Relaxed structures from a DFT study of these cases:
- HfCl4 adsorbed on a full inhibitor layer of bis(dimethylamino)dimethylsilane (bound by SiMe2(NMe2)2 + H* → SiC4H12N* + C2H7N; 1.4 per nm²) on Cu2O(100) with 5.6 bridging OH per nm² (a model of copper's native oxide)
- the reaction O-H* + HfCl4 → O-HfCl3* + HCl at a full inhibitor layer of bis(dimethylamino)dimethylsilane (bound by SiMe2(NMe2)2 + H* → SiC4H12N* + C2H7N; 1.4 per nm²) on Cu2O(100) with 5.6 bridging OH per nm² (a model of copper's native oxide)
- the reaction O-[C4H12NSi]* + HfCl4 → O-HfCl3* + [C4H12NSi]Cl at a full inhibitor layer of bis(dimethylamino)dimethylsilane (bound by SiMe2(NMe2)2 + H* → SiC4H12N* + C2H7N; 1.4 per nm²) on Cu2O(100) with 5.6 bridging OH per nm² (a model of copper's native oxide)
- the reaction HfCl4 → HfCl3* + Cl* at a full inhibitor layer of bis(dimethylamino)dimethylsilane (bound by SiMe2(NMe2)2 + H* → SiC4H12N* + C2H7N; 1.4 per nm²) on Cu2O(100) with 5.6 bridging OH per nm² (a model of copper's native oxide)
- HfCl4 adsorbed on a full inhibitor layer of bis(dimethylamino)dimethylsilane (bound by SiMe2(NMe2)2 + H* → SiC4H12N* + C2H7N; 1.4 per nm²), less one molecule per cell, on Cu2O(100) with 5.6 bridging OH per nm² (a model of copper's native oxide)
- the reaction HfCl4 → HfCl3* + Cl* at a full inhibitor layer of bis(dimethylamino)dimethylsilane (bound by SiMe2(NMe2)2 + H* → SiC4H12N* + C2H7N; 1.4 per nm²), less one molecule per cell, on Cu2O(100) with 5.6 bridging OH per nm² (a model of copper's native oxide)
- the reaction O-H* + HfCl4 → O-HfCl3* + HCl at a full inhibitor layer of bis(dimethylamino)dimethylsilane (bound by SiMe2(NMe2)2 + H* → SiC4H12N* + C2H7N; 1.4 per nm²), less one molecule per cell, on Cu2O(100) with 5.6 bridging OH per nm² (a model of copper's native oxide)
- the reaction O-[C4H12NSi]* + HfCl4 → O-HfCl3* + [C4H12NSi]Cl at a full inhibitor layer of bis(dimethylamino)dimethylsilane (bound by SiMe2(NMe2)2 + H* → SiC4H12N* + C2H7N; 1.4 per nm²), less one molecule per cell, on Cu2O(100) with 5.6 bridging OH per nm² (a model of copper's native oxide)

They can include metastable forms and reference structures, such as a clean host or a free molecule. Learned potentials proposed many of the starting structures, and made any amorphous part.

A slab (C8Cl4Cu64H38HfN2O40Si2), relaxed in r2SCAN+rVV10 with the first 56 atoms held:
159
Lattice="11.9648 0 0 0 11.9648 0 0 0 27.5" pbc="T T F"
H 2.984 0.804 6.008
H 8.967 0.816 6.012
H 5.975 3.802 6.002
H 11.955 3.81 6.005
H 2.991 6.791 6.003
H 8.97 6.787 6
H 5.982 9.79 6.003
H 11.963 9.783 6.015
O 5.976 2.989 6.521
O 11.957 2.994 6.521
O 2.989 5.976 6.522
O 8.971 5.975 6.521
O 5.98 8.975 6.521
O 11.962 8.967 6.53
O 2.984 11.954 6.526
O 8.966 11.963 6.525
Cu 1.565 0.014 7.71
Cu 4.402 0.014 7.711
Cu 7.549 0.019 7.711
Cu 10.384 0.017 7.71
Cu 1.411 3.013 7.706
Cu 4.558 3.011 7.706
Cu 7.394 3.013 7.707
Cu 10.54 3.014 7.707
Cu 1.57 6.001 7.706
Cu 4.406 5.999 7.708
Cu 7.552 5.999 7.706
Cu 10.388 6.001 7.708
Cu 1.416 8.988 7.714
Cu 4.563 8.997 7.706
Cu 7.397 8.995 7.708
Cu 10.542 8.988 7.713
O 5.975 0.001 8.656
O 2.984 2.989 8.651
O 8.967 2.991 8.653
O 5.98 5.982 8.652
O 11.962 5.983 8.652
O 2.992 8.972 8.655
O 8.968 8.971 8.656
O 11.957 11.963 8.655
Cu 2.983 1.487 9.713
Cu 5.978 1.505 9.71
Cu 8.969 1.488 9.714
Cu 11.959 1.503 9.708
Cu 2.985 4.491 9.708
Cu 5.98 4.481 9.716
Cu 8.97 4.493 9.71
Cu 11.96 4.482 9.714
Cu 2.989 7.469 9.715
Cu 5.978 7.486 9.708
Cu 8.969 7.469 9.718
Cu 11.961 7.485 9.71
Cu 2.986 10.476 9.71
Cu 5.977 10.463 9.717
Cu 8.969 10.476 9.71
Cu 11.958 10.46 9.715
O 9.048 -0.001 10.796
O 5.951 2.996 10.791
O 11.957 2.987 10.786
O 3.04 5.974 10.781
O 8.963 5.978 10.792
O 5.945 8.974 10.777
O 11.848 8.969 10.79
O 3.032 11.957 10.793
Cu 1.539 5.954 11.844
Cu 10.481 5.955 11.844
Cu 1.384 8.912 11.834
Cu 4.449 8.953 11.842
Cu 4.547 0.049 11.852
Cu 7.558 0.095 11.872
Cu 1.485 2.882 11.851
Cu 4.47 2.929 11.886
Cu 7.415 3.034 11.899
Cu 10.458 3.007 11.851
Cu 4.537 6.015 11.865
Cu 7.49 6.034 11.895
Cu 7.379 9.03 11.907
Cu 10.351 8.979 11.871
Cu 1.584 11.862 11.921
Cu 10.557 11.916 11.875
O 2.908 8.906 12.836
O 6.051 0.19 12.91
O 2.961 2.732 12.933
O 8.949 3.029 12.903
O 0.036 5.946 12.892
O 6.011 6.119 12.976
O 8.86 9.046 12.966
O 0.086 11.802 12.983
Cu 5.896 10.434 13.642
Cu 3.005 4.393 13.734
Cu 3.144 10.529 13.693
Cu 0.1 4.351 13.822
Cu 5.791 4.476 13.813
Cu 3.048 7.33 13.795
Cu 9.01 7.394 13.785
Cu 11.752 7.511 13.835
Cu 9.109 10.655 13.833
Cu 3.193 1.162 13.897
Cu 0.124 1.438 13.885
Cu 9.166 1.499 13.871
Cu 9.117 4.56 13.893
Cu 5.778 7.733 13.88
Cu 5.86 1.715 13.98
Cu 11.798 10.267 13.977
O 3.039 5.838 14.862
O 9.327 0.091 15.035
O 0.125 2.908 14.995
O 9.106 6.005 14.997
O 5.657 3.166 15.13
O 11.533 8.842 15.114
O 5.802 9.19 15.146
O 3.324 11.709 15.201
H 10.224 0.091 15.398
H 0.928 2.928 15.532
H 3.825 5.747 15.475
H 6.698 9.191 15.525
H 9.889 6.177 15.586
H 2.473 11.712 15.668
H 6.928 5.508 15.893
H 0.938 6.648 16.019
H 8.448 8.255 16.144
Cl 6.366 0.03 16.185
Cl 2.875 8.814 16.21
H 3.117 2.002 16.3
H 2.623 3.719 16.317
H 8.833 10 16.273
H 6.198 6.989 16.539
Si 5.049 3.509 16.621
Si 10.861 8.601 16.601
H 0.268 5.186 16.749
N 5.002 5.269 16.749
C 6.315 5.913 16.7
C 9.038 9.006 16.682
Hf 4.601 10.434 16.654
C 3.267 2.968 16.788
C 0.353 6.273 16.861
N 10.983 6.87 16.892
H 6.87 5.785 17.642
H 11.726 10.7 17.572
H 7.182 2.841 17.68
H 8.691 9.019 17.718
H 2.967 2.85 17.831
H 0.92 6.477 17.782
H 4.129 6.867 17.806
H 10.139 5.239 17.916
H 3.24 5.345 17.914
C 4.237 5.785 17.893
C 11.754 9.643 17.854
C 6.131 2.84 17.977
C 10.207 6.327 18.011
H 9.193 6.726 18.005
H 0.838 9.366 17.962
Cl 3.353 11.681 18.241
H 5.865 1.821 18.255
Cl 5.761 9.226 18.314
H 11.273 9.563 18.833
H 6.03 3.467 18.868
H 4.735 5.574 18.851
H 10.668 6.55 18.983

A slab (C8Cl4Cu64H38HfN2O40Si2), relaxed in r2SCAN+rVV10 with the first 56 atoms held:
159
Lattice="11.9648 0 0 0 11.9648 0 0 0 27.5" pbc="T T F"
H 2.984 0.804 6.008
H 8.967 0.816 6.012
H 5.975 3.802 6.002
H 11.955 3.81 6.005
H 2.991 6.791 6.003
H 8.97 6.787 6
H 5.982 9.79 6.003
H 11.963 9.783 6.015
O 5.976 2.989 6.521
O 11.957 2.994 6.521
O 2.989 5.976 6.522
O 8.971 5.975 6.521
O 5.98 8.975 6.521
O 11.962 8.967 6.53
O 2.984 11.954 6.526
O 8.966 11.963 6.525
Cu 1.565 0.014 7.71
Cu 4.402 0.014 7.711
Cu 7.549 0.019 7.711
Cu 10.384 0.017 7.71
Cu 1.411 3.013 7.706
Cu 4.558 3.011 7.706
Cu 7.394 3.013 7.707
Cu 10.54 3.014 7.707
Cu 1.57 6.001 7.706
Cu 4.406 5.999 7.708
Cu 7.552 5.999 7.706
Cu 10.388 6.001 7.708
Cu 1.416 8.988 7.714
Cu 4.563 8.997 7.706
Cu 7.397 8.995 7.708
Cu 10.542 8.988 7.713
O 5.975 0.001 8.656
O 2.984 2.989 8.651
O 8.967 2.991 8.653
O 5.98 5.982 8.652
O 11.962 5.983 8.652
O 2.992 8.972 8.655
O 8.968 8.971 8.656
O 11.957 11.963 8.655
Cu 2.983 1.487 9.713
Cu 5.978 1.505 9.71
Cu 8.969 1.488 9.714
Cu 11.959 1.503 9.708
Cu 2.985 4.491 9.708
Cu 5.98 4.481 9.716
Cu 8.97 4.493 9.71
Cu 11.96 4.482 9.714
Cu 2.989 7.469 9.715
Cu 5.978 7.486 9.708
Cu 8.969 7.469 9.718
Cu 11.961 7.485 9.71
Cu 2.986 10.476 9.71
Cu 5.977 10.463 9.717
Cu 8.969 10.476 9.71
Cu 11.958 10.46 9.715
O 9.049 -0.001 10.795
O 5.948 2.996 10.792
O 11.959 2.987 10.787
O 3.041 5.973 10.782
O 8.97 5.978 10.793
O 5.943 8.975 10.779
O 11.851 8.969 10.789
O 3.03 11.957 10.793
Cu 10.458 3.01 11.848
Cu 1.542 5.954 11.846
Cu 10.488 5.955 11.845
Cu 1.388 8.918 11.836
Cu 4.445 8.959 11.841
Cu 4.544 0.05 11.852
Cu 7.556 0.098 11.869
Cu 1.484 2.879 11.858
Cu 4.468 2.926 11.888
Cu 7.414 3.04 11.899
Cu 4.539 6.024 11.863
Cu 7.495 6.038 11.893
Cu 7.382 9.032 11.904
Cu 10.356 8.982 11.87
Cu 1.581 11.87 11.921
Cu 10.556 11.923 11.875
O 2.909 8.908 12.841
O 6.049 0.195 12.908
O 2.962 2.726 12.938
O 8.95 3.034 12.9
O 0.04 5.952 12.897
O 6.014 6.137 12.972
O 8.864 9.044 12.962
O 0.082 11.815 12.983
Cu 3.002 4.387 13.739
Cu 5.911 10.446 13.654
Cu 3.135 10.529 13.705
Cu 0.097 4.358 13.827
Cu 5.807 4.495 13.812
Cu 3.049 7.327 13.793
Cu 9.014 7.394 13.785
Cu 11.761 7.523 13.833
Cu 9.103 10.656 13.825
Cu 3.199 1.158 13.902
Cu 0.11 1.45 13.888
Cu 9.157 1.5 13.865
Cu 9.118 4.565 13.889
Cu 5.789 7.752 13.876
Cu 5.862 1.724 13.974
Cu 11.798 10.277 13.97
O 3.04 5.835 14.86
O 9.31 0.092 15.029
O 0.106 2.917 15.001
O 9.112 6.008 14.999
O 5.675 3.179 15.122
O 11.553 8.856 15.112
O 5.817 9.202 15.15
O 3.324 11.709 15.214
H 10.202 0.093 15.402
H 0.903 2.932 15.548
H 3.829 5.749 15.468
H 6.712 9.203 15.532
H 9.901 6.178 15.579
H 2.475 11.714 15.684
H 6.95 5.531 15.923
H 0.969 6.666 16.049
H 8.468 8.27 16.129
Cl 6.355 0.048 16.198
Cl 2.899 8.797 16.211
H 2.655 3.653 16.276
H 8.849 10.014 16.278
H 3.187 1.952 16.4
H 6.19 7.01 16.537
Si 5.081 3.52 16.62
Si 10.877 8.612 16.598
N 5.01 5.28 16.746
C 6.317 5.938 16.714
C 9.055 9.016 16.678
Hf 4.605 10.435 16.661
C 3.31 2.956 16.81
H 0.29 5.201 16.763
C 0.372 6.288 16.88
N 10.999 6.881 16.891
H 7.229 2.809 17.618
H 11.715 10.712 17.592
H 6.854 5.828 17.668
H 8.702 9.018 17.713
H 0.921 6.49 17.811
H 4.161 6.871 17.829
H 3.001 2.915 17.856
H 10.165 5.247 17.913
H 3.215 5.381 17.854
C 4.227 5.783 17.883
H 0.864 9.393 17.931
C 11.772 9.65 17.852
C 6.193 2.867 17.96
C 10.21 6.337 18
H 9.189 6.716 17.967
H 5.9 1.871 18.292
Cl 5.779 9.235 18.319
Cl 3.335 11.651 18.256
H 6.16 3.532 18.828
H 4.684 5.524 18.85
H 11.315 9.539 18.839
H 10.645 6.578 18.98

A slab (C8Cu64H38N2O40Si2), relaxed in r2SCAN+rVV10 with the first 56 atoms held:
154
Lattice="11.9648 0 0 0 11.9648 0 0 0 27.5" pbc="T T F"
H 2.984 0.804 6.008
H 8.967 0.816 6.012
H 5.975 3.802 6.002
H 11.955 3.81 6.005
H 2.991 6.791 6.003
H 8.97 6.787 6
H 5.982 9.79 6.003
H 11.963 9.783 6.015
O 5.976 2.989 6.521
O 11.957 2.994 6.521
O 2.989 5.976 6.522
O 8.971 5.975 6.521
O 5.98 8.975 6.521
O 11.962 8.967 6.53
O 2.984 11.954 6.526
O 8.966 11.963 6.525
Cu 1.565 0.014 7.71
Cu 4.402 0.014 7.711
Cu 7.549 0.019 7.711
Cu 10.384 0.017 7.71
Cu 1.411 3.013 7.706
Cu 4.558 3.011 7.706
Cu 7.394 3.013 7.707
Cu 10.54 3.014 7.707
Cu 1.57 6.001 7.706
Cu 4.406 5.999 7.708
Cu 7.552 5.999 7.706
Cu 10.388 6.001 7.708
Cu 1.416 8.988 7.714
Cu 4.563 8.997 7.706
Cu 7.397 8.995 7.708
Cu 10.542 8.988 7.713
O 5.975 0.001 8.656
O 2.984 2.989 8.651
O 8.967 2.991 8.653
O 5.98 5.982 8.652
O 11.962 5.983 8.652
O 2.992 8.972 8.655
O 8.968 8.971 8.656
O 11.957 11.963 8.655
Cu 2.983 1.487 9.713
Cu 5.978 1.505 9.71
Cu 8.969 1.488 9.714
Cu 11.959 1.503 9.708
Cu 2.985 4.491 9.708
Cu 5.98 4.481 9.716
Cu 8.97 4.493 9.71
Cu 11.96 4.482 9.714
Cu 2.989 7.469 9.715
Cu 5.978 7.486 9.708
Cu 8.969 7.469 9.718
Cu 11.961 7.485 9.71
Cu 2.986 10.476 9.71
Cu 5.977 10.463 9.717
Cu 8.969 10.476 9.71
Cu 11.958 10.46 9.715
O 8.957 0.001 10.794
O 5.985 2.991 10.789
O 11.943 2.987 10.787
O 3.013 5.974 10.783
O 9.034 5.978 10.783
O 0.01 8.97 10.798
O 5.92 8.974 10.787
O 2.964 11.959 10.794
Cu 1.478 2.957 11.844
Cu 4.526 6 11.827
Cu 7.542 6.02 11.844
Cu 10.535 5.963 11.85
Cu 7.431 9.005 11.83
Cu 10.456 8.985 11.838
Cu 7.461 0.027 11.873
Cu 4.488 2.965 11.853
Cu 7.467 3.018 11.876
Cu 10.465 2.997 11.88
Cu 1.545 5.954 11.88
Cu 1.469 8.901 11.919
Cu 4.449 8.943 11.896
Cu 1.475 11.908 11.875
Cu 10.449 11.948 11.873
Cu 4.452 11.96 11.875
O 5.953 0.051 12.936
O 2.977 2.905 12.901
O 8.964 3.031 12.94
O 0.056 5.957 12.94
O 6.034 6.06 12.878
O 8.936 9.031 12.877
O 2.967 8.853 12.987
O 11.943 11.89 12.955
Cu 3.097 4.476 13.846
Cu 5.977 4.459 13.772
Cu 9.022 7.422 13.78
Cu 11.782 7.572 13.8
Cu 8.942 10.618 13.819
Cu 2.918 1.331 13.85
Cu 0.032 1.506 13.891
Cu 8.948 1.465 13.887
Cu 5.969 1.619 13.892
Cu 0.042 4.359 13.855
Cu 9.122 4.589 13.897
Cu 3.22 7.298 13.939
Cu 6.054 7.618 13.859
Cu 2.943 10.438 13.9
Cu 6.011 10.45 13.888
Cu 11.788 10.353 13.953
O 5.95 3.086 15.003
O 9.16 6.044 15.013
O 2.915 11.881 15.047
O 8.945 0.041 15.065
O 0.081 2.941 15.059
O 3.265 5.845 15.062
O 11.615 8.91 15.087
O 6.047 9.027 15.063
H 9.796 0.06 15.523
H 0.949 2.954 15.485
H 9.999 6.18 15.508
H 2.083 11.867 15.538
H 4.092 5.661 15.568
H 6.877 9.057 15.556
H 1.229 6.865 16.001
H 7.159 5.606 16.11
H 8.669 8.247 16.395
H 0.626 5.293 16.505
H 9.022 9.986 16.482
H 3.24 2.698 16.595
Si 5.636 3.272 16.603
Si 11.092 8.615 16.612
H 6.117 6.902 16.708
H 4.235 1.258 16.766
C 0.652 6.355 16.773
N 5.294 4.973 16.895
C 6.446 5.873 16.893
N 11.261 6.89 16.86
C 9.288 9.006 16.887
C 4.131 2.296 17.09
H 8.026 3.307 17.207
H 7.377 1.673 17.289
C 7.159 2.719 17.521
H 1.265 9.404 17.564
H 0.059 10.69 17.592
H 1.196 6.452 17.725
H 10.508 5.153 17.762
C 0.21 9.618 17.752
H 3.457 4.738 17.906
H 6.981 5.857 17.856
C 10.513 6.236 17.93
H 4.094 6.381 17.882
H 9.477 6.573 17.94
C 4.371 5.326 17.973
H 9.038 9.008 17.952
H 3.956 2.304 18.168
H 7.054 2.815 18.605
H 0.003 9.413 18.806
H 10.954 6.416 18.922
H 4.812 5.182 18.971

A slab (C8Cl4Cu64H38HfN2O40Si2), relaxed in r2SCAN+rVV10 with the first 56 atoms held:
159
Lattice="11.9648 0 0 0 11.9648 0 0 0 27.5" pbc="T T F"
H 2.984 0.804 6.008
H 8.967 0.816 6.012
H 5.975 3.802 6.002
H 11.955 3.81 6.005
H 2.991 6.791 6.003
H 8.97 6.787 6
H 5.982 9.79 6.003
H 11.963 9.783 6.015
O 5.976 2.989 6.521
O 11.957 2.994 6.521
O 2.989 5.976 6.522
O 8.971 5.975 6.521
O 5.98 8.975 6.521
O 11.962 8.967 6.53
O 2.984 11.954 6.526
O 8.966 11.963 6.525
Cu 1.565 0.014 7.71
Cu 4.402 0.014 7.711
Cu 7.549 0.019 7.711
Cu 10.384 0.017 7.71
Cu 1.411 3.013 7.706
Cu 4.558 3.011 7.706
Cu 7.394 3.013 7.707
Cu 10.54 3.014 7.707
Cu 1.57 6.001 7.706
Cu 4.406 5.999 7.708
Cu 7.552 5.999 7.706
Cu 10.388 6.001 7.708
Cu 1.416 8.988 7.714
Cu 4.563 8.997 7.706
Cu 7.397 8.995 7.708
Cu 10.542 8.988 7.713
O 5.975 0.001 8.656
O 2.984 2.989 8.651
O 8.967 2.991 8.653
O 5.98 5.982 8.652
O 11.962 5.983 8.652
O 2.992 8.972 8.655
O 8.968 8.971 8.656
O 11.957 11.963 8.655
Cu 2.983 1.487 9.713
Cu 5.978 1.505 9.71
Cu 8.969 1.488 9.714
Cu 11.959 1.503 9.708
Cu 2.985 4.491 9.708
Cu 5.98 4.481 9.716
Cu 8.97 4.493 9.71
Cu 11.96 4.482 9.714
Cu 2.989 7.469 9.715
Cu 5.978 7.486 9.708
Cu 8.969 7.469 9.718
Cu 11.961 7.485 9.71
Cu 2.986 10.476 9.71
Cu 5.977 10.463 9.717
Cu 8.969 10.476 9.71
Cu 11.958 10.46 9.715
O 6.055 2.997 10.79
O 11.826 2.989 10.786
O 3.053 5.977 10.789
O 8.998 5.972 10.8
O 0.071 8.97 10.787
O 6.047 8.975 10.782
O 2.886 11.96 10.781
O 8.892 11.959 10.792
Cu 1.401 2.992 11.791
Cu 4.52 3.011 11.799
Cu 10.521 5.944 11.828
Cu 7.559 8.959 11.835
Cu 1.366 11.933 11.835
Cu 4.379 0.05 11.853
Cu 7.387 0.033 11.86
Cu 10.387 2.855 11.937
Cu 1.546 5.964 11.853
Cu 7.524 6.023 11.896
Cu 4.561 6.058 11.864
Cu 1.572 8.931 11.858
Cu 10.559 8.941 11.865
Cu 4.584 8.99 11.89
Cu 10.34 11.912 11.919
Cu 7.467 2.938 11.968
O 2.96 2.979 12.762
O 5.873 0.143 12.91
O 0.038 5.951 12.91
O 3.076 8.939 12.922
O 9.059 8.906 12.914
O 11.852 11.9 12.948
O 6.048 6.165 12.969
O 8.927 2.722 13.072
Cu 2.792 1.436 13.739
Cu 6.068 10.421 13.673
Cu 8.899 10.588 13.72
Cu 3.027 4.526 13.75
Cu 5.85 4.496 13.763
Cu 3.108 7.345 13.844
Cu 9.208 7.292 13.783
Cu 2.81 10.559 13.752
Cu 0.006 1.515 13.881
Cu 5.789 1.692 13.937
Cu 9.152 4.336 13.899
Cu 0.056 4.374 13.866
Cu 0.167 7.498 13.903
Cu 6.239 7.773 13.89
Cu 0.065 10.332 13.902
Cu 8.558 1.156 13.992
O 2.521 0.027 14.892
O 9.484 5.846 14.897
O 11.957 2.948 15.04
O 3.116 5.893 14.966
O 6.507 9.21 15.023
O 5.713 3.164 15.06
O 0.239 8.917 15.066
O 8.377 11.671 15.236
H 9.124 8.148 15.348
H 3.941 5.762 15.518
H 0.767 2.922 15.616
H 3.226 11.952 15.557
H 6.993 5.51 15.707
H 9.005 5.878 15.733
H 3.162 9.586 15.934
H 9.044 11.868 15.92
H 1.144 6.284 16.332
H 6.311 7.007 16.372
H 3.002 7.891 16.389
Cl 5.248 11.962 16.444
H 3.276 1.989 16.472
Hf 7.007 10.343 16.535
Si 5.244 3.504 16.603
H 2.797 3.69 16.56
C 6.461 5.941 16.563
Cl 9.138 8.694 16.615
C 2.669 8.902 16.633
Si 0.807 9.015 16.635
N 5.175 5.268 16.724
H 0.66 11.443 16.693
C 3.496 2.943 16.951
H 11.531 5.772 16.958
C 0.48 6.335 17.201
C 0.269 10.648 17.337
H 11.15 10.76 17.397
H 7.522 3.226 17.479
H 7.095 5.855 17.459
N 0.183 7.708 17.556
H 3.048 9.138 17.632
C 6.527 2.915 17.81
H 6.553 1.834 17.939
C 4.492 5.783 17.92
H 4.407 6.869 17.853
H 3.308 2.827 18.021
H 3.489 5.365 17.993
H 0.981 5.808 18.027
Cl 8.496 11.522 18.122
Cl 6.069 9.065 18.283
H 0.676 10.811 18.338
H 6.354 3.362 18.794
H 5.042 5.553 18.843
H 10.478 7.236 18.755
C 11.406 7.823 18.791
H 11.133 8.859 18.988
H 0.026 7.455 19.646

A slab (C8Cl3Cu64H37HfN2O40Si2), relaxed in r2SCAN+rVV10 with the first 56 atoms held:
157
Lattice="11.9648 0 0 0 11.9648 0 0 0 27.5" pbc="T T F"
H 2.984 0.804 6.008
H 8.967 0.816 6.012
H 5.975 3.802 6.002
H 11.955 3.81 6.005
H 2.991 6.791 6.003
H 8.97 6.787 6
H 5.982 9.79 6.003
H 11.963 9.783 6.015
O 5.976 2.989 6.521
O 11.957 2.994 6.521
O 2.989 5.976 6.522
O 8.971 5.975 6.521
O 5.98 8.975 6.521
O 11.962 8.967 6.53
O 2.984 11.954 6.526
O 8.966 11.963 6.525
Cu 1.565 0.014 7.71
Cu 4.402 0.014 7.711
Cu 7.549 0.019 7.711
Cu 10.384 0.017 7.71
Cu 1.411 3.013 7.706
Cu 4.558 3.011 7.706
Cu 7.394 3.013 7.707
Cu 10.54 3.014 7.707
Cu 1.57 6.001 7.706
Cu 4.406 5.999 7.708
Cu 7.552 5.999 7.706
Cu 10.388 6.001 7.708
Cu 1.416 8.988 7.714
Cu 4.563 8.997 7.706
Cu 7.397 8.995 7.708
Cu 10.542 8.988 7.713
O 5.975 0.001 8.656
O 2.984 2.989 8.651
O 8.967 2.991 8.653
O 5.98 5.982 8.652
O 11.962 5.983 8.652
O 2.992 8.972 8.655
O 8.968 8.971 8.656
O 11.957 11.963 8.655
Cu 2.983 1.487 9.713
Cu 5.978 1.505 9.71
Cu 8.969 1.488 9.714
Cu 11.959 1.503 9.708
Cu 2.985 4.491 9.708
Cu 5.98 4.481 9.716
Cu 8.97 4.493 9.71
Cu 11.96 4.482 9.714
Cu 2.989 7.469 9.715
Cu 5.978 7.486 9.708
Cu 8.969 7.469 9.718
Cu 11.961 7.485 9.71
Cu 2.986 10.476 9.71
Cu 5.977 10.463 9.717
Cu 8.969 10.476 9.71
Cu 11.958 10.46 9.715
O 6.07 2.994 10.795
O 11.816 2.986 10.79
O 3.018 5.977 10.784
O 9.065 5.972 10.788
O 0.033 8.971 10.792
O 6.016 8.975 10.778
O 2.908 11.961 10.788
O 8.923 11.963 10.794
Cu 4.421 0.076 11.836
Cu 1.392 2.99 11.795
Cu 4.527 3.011 11.802
Cu 4.551 5.996 11.811
Cu 7.528 8.928 11.82
Cu 7.428 0.083 11.867
Cu 1.539 5.962 11.878
Cu 7.583 5.991 11.867
Cu 10.556 5.968 11.869
Cu 1.537 8.938 11.856
Cu 4.532 8.974 11.853
Cu 10.509 8.952 11.863
Cu 1.397 11.937 11.856
Cu 10.363 11.917 11.932
Cu 10.392 2.881 11.965
Cu 7.485 2.957 11.983
O 2.956 2.992 12.758
O 5.914 0.186 12.906
O 6.06 6.051 12.874
O 3.045 8.932 12.912
O 9.005 8.934 12.902
O 0.064 5.955 12.967
O 11.875 11.897 12.963
O 8.937 2.766 13.114
Cu 5.942 10.417 13.595
Cu 8.757 10.659 13.604
Cu 2.919 1.455 13.756
Cu 5.896 4.444 13.771
Cu 3.087 4.526 13.764
Cu 3.179 7.343 13.842
Cu 9.276 7.361 13.833
Cu 6.04 7.659 13.788
Cu 2.97 10.557 13.771
Cu 0.07 1.505 13.898
Cu 0.1 4.369 13.905
Cu 0.246 7.511 13.937
Cu 0.211 10.347 13.91
Cu 5.844 1.723 13.961
Cu 9.22 4.373 13.95
Cu 8.657 1.207 14.072
O 2.835 0.037 14.923
O 9.62 5.888 14.907
O 6.189 9.103 14.926
O 3.245 5.896 14.974
O 0.106 2.927 15.068
O 5.821 3.173 15.124
O 0.477 8.946 15.063
O 8.543 11.707 15.316
H 3.621 0.028 15.494
H 4.083 5.78 15.503
H 0.917 2.904 15.592
H 7.156 5.512 15.7
H 9.422 11.592 15.71
H 9.214 5.973 15.776
H 3.295 9.693 16.096
Hf 7.155 10.159 16.174
Cl 9.253 8.961 16.275
Cl 5.652 0.096 16.39
H 1.414 6.288 16.395
H 6.531 7.019 16.39
H 3.19 7.957 16.379
H 2.92 3.674 16.564
C 6.646 5.946 16.566
H 3.447 1.985 16.699
Si 5.371 3.554 16.658
N 5.337 5.321 16.738
H 11.707 5.807 16.731
C 2.819 8.928 16.717
Si 0.955 9.008 16.657
H 0.789 11.438 16.756
C 3.634 3.001 17.051
C 0.624 6.319 17.15
H 7.642 2.967 17.418
C 0.379 10.629 17.37
H 11.255 10.715 17.377
H 7.289 5.826 17.454
N 0.317 7.682 17.537
H 3.166 9.077 17.744
H 4.671 6.975 17.849
C 6.651 2.962 17.879
C 4.67 5.886 17.918
H 3.634 5.55 17.966
H 0.965 5.732 18.015
H 3.437 3.02 18.126
H 6.458 1.952 18.236
Cl 6.527 9.356 18.303
H 10.378 7.253 18.35
H 0.739 10.778 18.391
C 11.321 7.753 18.614
H 6.684 3.625 18.748
H 5.176 5.616 18.856
H 11.084 8.787 18.86
H 11.712 7.265 19.517
